AuCu2VSe4 (P-42m)

This crystal was modelled from AgCu2VSe4 (P-42m; itself a constructed crystal) by replacing Ag by Au.

The geometry is from HSE06 (our DFT code, 420 eV cutoff) under symmetry constraints. Values from r2SCAN (our DFT code), r2SCAN+SOC (our DFT code) and the hybrid HISS+SOC (our DFT code) follow a separate relaxation.

Computing times, on virtual CPUs of a shared AMD EPYC server
Method | k-points | One run
HSE06 (our DFT code) | 4×4×4 | 1.7 min on 2 CPUs
r2SCAN (our DFT code) | 4×4×4 | 50 s on 1 CPU
r2SCAN+SOC (our DFT code) | 4×4×4 | 2.1 min on 1 CPU
mBEEF (VASP) | 4×4×4 | not given
HISS+SOC (our DFT code) | 3×3×3 | 3.9 min on 8 CPUs
One run is the wall time to compute the 8-atom cell from scratch, at fixed geometry with those k-points, plus any analysis of its bands, orbitals and charges, which differs between methods. Semilocal runs correct the energies, forces and stresses of HISS+SOC (our DFT code) for a coarse k-mesh, and a single run's time leaves them out.

HISS is a doubly range-separated hybrid on PBE, with exact exchange only at middle range.

Band gap (eV): HSE06 gives 1.42, r2SCAN gives 0.70, r2SCAN+SOC gives 0.69, HISS+SOC gives 1.69
Formation energy (eV/atom): HSE06 gives −0.522, r2SCAN gives −0.485, r2SCAN+SOC gives −0.484
Volume per atom (Å³): HSE06 gives 24.25, r2SCAN gives 23.38, r2SCAN+SOC gives 23.29, HISS+SOC gives 24.10
Bulk modulus (GPa): HISS+SOC gives 33
Harmonic-mean electron mass (m_e): r2SCAN gives 1.539, r2SCAN+SOC gives 1.505, HISS+SOC gives 2.053
Harmonic-mean hole mass (m_e): r2SCAN gives 0.51, r2SCAN+SOC gives 0.52, HISS+SOC gives 0.50
Shear modulus (GPa): HISS+SOC gives 19

In HSE06 the gap is indirect. Local-orbital BLYP in the program SIESTA disagrees on the volume per atom, giving 27.01 Å³.

At 0 K, HSE06 finds no imaginary vibration at the zone centre.

The crystal is tetragonal (P-42m). Its primitive cell in POSCAR format:
AuCu2VSe4
1.0
5.7235 0 0
0 5.7235 0
0 0 5.9221
V Cu Se Au
1 2 4 1
Direct
0 0 0.5
0.5 0 0.5
0 0.5 0.5
0.2415 0.2415 0.2818
0.2415 0.7585 0.7182
0.7585 0.7585 0.2818
0.7585 0.2415 0.7182
0 0 0